Relaxed structures from a DFT study of N on O's site next to a vacancy of Zn in InGaZnO4 (P2/m); Ga and Zn ordered in rows, on the O site with 2 Ga and 2 Zn at a mean 2.03 Å

They can include metastable forms, forms that only their symmetry keeps from distorting, and reference structures, such as a clean host or a free molecule. Many lattices were held, and may come from another functional. Learned potentials proposed many of the starting structures, and made any amorphous part.

A supercell with the defect (24 Ga, 24 In, 1 N, 95 O and 23 Zn atoms, charge -2, net moment 1 μB), relaxed in HSE06:
167
Lattice="-6.6269 -7.6318 8.5523 -6.6422 7.5823 -8.6074 -3.3892 -9.5682 -8.6349" pbc="T T T"
O -9.958 -1.942 -14.931
Ga -8.345 -2.922 -14.746
O -13.308 -5.816 -12.816
O -6.735 -5.788 -12.798
O -8.356 -2.926 -12.797
O -10.013 -0.069 -12.796
O -10.002 -5.782 -12.682
O -11.649 -2.934 -12.698
O -8.319 2.825 -12.664
In -11.679 -4.846 -11.69
In -8.353 -4.832 -11.678
In -10.008 -1.977 -11.695
In -6.685 -1.966 -11.671
In -8.341 0.895 -11.683
O -11.694 -6.764 -10.685
O -6.697 -3.891 -10.688
O -8.362 -1.028 -10.681
O -8.371 -6.736 -10.558
O -10.008 -3.883 -10.565
Zn -11.673 -6.742 -8.706
Zn -5.038 -6.709 -8.708
Zn -6.678 -3.868 -8.703
Zn -8.334 -1.012 -8.692
Ga -13.359 -9.608 -8.64
Ga -6.717 -9.579 -8.617
Ga -8.367 -6.734 -8.619
Ga -10.013 -3.886 -8.622
Ga -11.659 -1.035 -8.62
Ga -5.042 -1.005 -8.597
Ga -6.685 1.848 -8.608
O -13.393 -7.721 -8.426
O -6.754 -7.692 -8.418
O -8.4 -4.851 -8.429
O -10.044 -2.009 -8.427
O -6.716 3.723 -8.414
O -9.967 -7.649 -8.31
O -11.619 -4.8 -8.325
O -4.982 -4.782 -8.288
O -6.635 -1.936 -8.308
O -8.272 0.917 -8.301
O -13.38 -9.622 -6.485
O -6.724 -9.572 -6.467
O -15.027 -6.766 -6.471
O -8.386 -6.735 -6.457
O -10.032 -3.896 -6.465
O -11.675 -1.046 -6.47
O -9.94 -9.547 -6.359
O -11.596 -6.691 -6.355
O -3.413 -3.866 -6.423
O -13.247 -3.84 -6.361
O -5.065 -1.018 -6.43
O -6.702 1.836 -6.425
O -8.319 4.69 -6.445
O -4.963 -6.664 -6.325
O -6.615 -3.817 -6.333
O -8.259 -0.968 -6.335
O -9.898 1.894 -6.34
O -4.951 4.768 -6.307
Ga -8.322 -10.53 -6.157
Ga -9.981 -7.673 -6.156
Ga -11.636 -4.808 -6.157
Zn -11.644 -10.578 -6.093
Zn -5.039 -10.526 -6.082
Zn -13.319 -7.692 -6.107
Zn -6.678 -7.653 -6.059
Ga -3.355 -7.643 -6.132
Ga -5.004 -4.787 -6.108
Zn -9.981 -1.954 -6.06
Ga -6.654 -1.941 -6.101
Ga -8.302 0.916 -6.126
Zn -8.327 -4.806 -6.039
Zn -3.356 -1.934 -6.029
Zn -4.994 0.92 -6.036
Zn -6.639 3.771 -6.036
O -8.34 -10.501 -4.213
O -9.991 -7.669 -4.217
O -11.644 -4.809 -4.222
O -5.016 -4.791 -4.173
O -13.294 -1.954 -4.233
O -6.66 -1.946 -4.171
O -8.307 0.902 -4.184
O -9.988 -13.374 -4.062
O -11.642 -10.504 -4.111
O -13.292 -7.672 -4.118
O -6.654 -7.651 -4.078
O -8.301 -4.788 -4.065
O -9.955 -1.936 -4.082
O -11.582 0.912 -4.091
O -3.324 -1.913 -4.046
O -4.968 0.924 -4.048
In -11.642 -12.463 -3.181
In -8.368 -12.444 -3.169
In -9.996 -9.579 -3.098
In -6.684 -9.575 -3.092
In -11.648 -6.724 -3.117
In -8.321 -6.707 -3.055
In -13.298 -3.861 -3.115
In -9.972 -3.846 -3.052
In -11.631 -0.989 -3.099
In -1.673 -0.955 -3.056
In -9.957 1.864 -3.066
In -6.64 1.868 -3.062
In -5.024 -6.699 -3.042
In -6.663 -3.846 -3.001
In -3.352 -3.825 -3.024
In -8.314 -1 -3.038
In -4.991 -0.989 -3.015
In -3.324 1.885 -3.048
O -11.718 -14.376 -2.12
O -6.724 -11.501 -2.103
O -8.356 -8.639 -2.089
O -10.025 -5.78 -2.107
O -3.355 -5.762 -2.074
O -11.673 -2.902 -2.105
O -6.669 -0.031 -2.06
O -8.329 -14.346 -1.972
O -9.999 -11.457 -1.975
O -11.656 -8.622 -1.987
O -5.013 -8.636 -1.965
O -13.302 -5.776 -2
O -6.666 -5.775 -1.951
O -5.007 -2.891 -2.03
O -9.976 -0.031 -1.953
O -8.334 -2.884 -1.949
O -1.658 -2.852 -1.941
O -3.312 -0.009 -1.927
Ga -8.364 -14.337 -0.057
Ga -10.019 -11.486 -0.058
Zn -6.69 -11.474 -0.123
Zn -8.341 -8.628 -0.102
Zn -9.99 -5.763 -0.115
Zn -3.346 -5.738 -0.078
Zn -11.641 -2.9 -0.113
Zn -6.641 -0.03 -0.068
Ga -1.68 -2.876 0.009
O -5.028 -6.758 0.129
Ga -6.684 -5.779 0.102
N -6.711 -3.874 0.094
Ga -8.346 -2.9 0.109
Zn -5.019 -2.898 0.095
O -8.364 -0.976 0.147
O -8.406 -12.457 0.18
O -10.065 -9.609 0.167
O -11.713 -6.761 0.157
O -8.327 -6.715 0.229
O -9.982 -3.845 0.226
O -1.71 -0.987 0.211
O -9.961 -15.258 0.271
O -6.622 -9.542 0.28
O -3.246 -3.818 0.261
O -11.577 -0.959 0.282
O -4.926 -0.901 0.276
O -6.698 -5.915 2.07
O -8.469 -2.849 2.079
O -8.276 -8.595 2.239
O -9.919 -5.723 2.242
O -4.769 -2.758 2.229
Ga -6.644 -9.53 2.433
Ga -8.295 -6.69 2.44
Ga -9.943 -3.836 2.447
Zn -8.33 -12.408 2.508
Zn -5 -6.646 2.536
Ga -3.298 -3.798 2.482
O -8.318 -6.704 4.379
In -6.635 -5.696 5.445
O -6.66 -7.617 6.494
Zn -6.631 -7.619 8.475
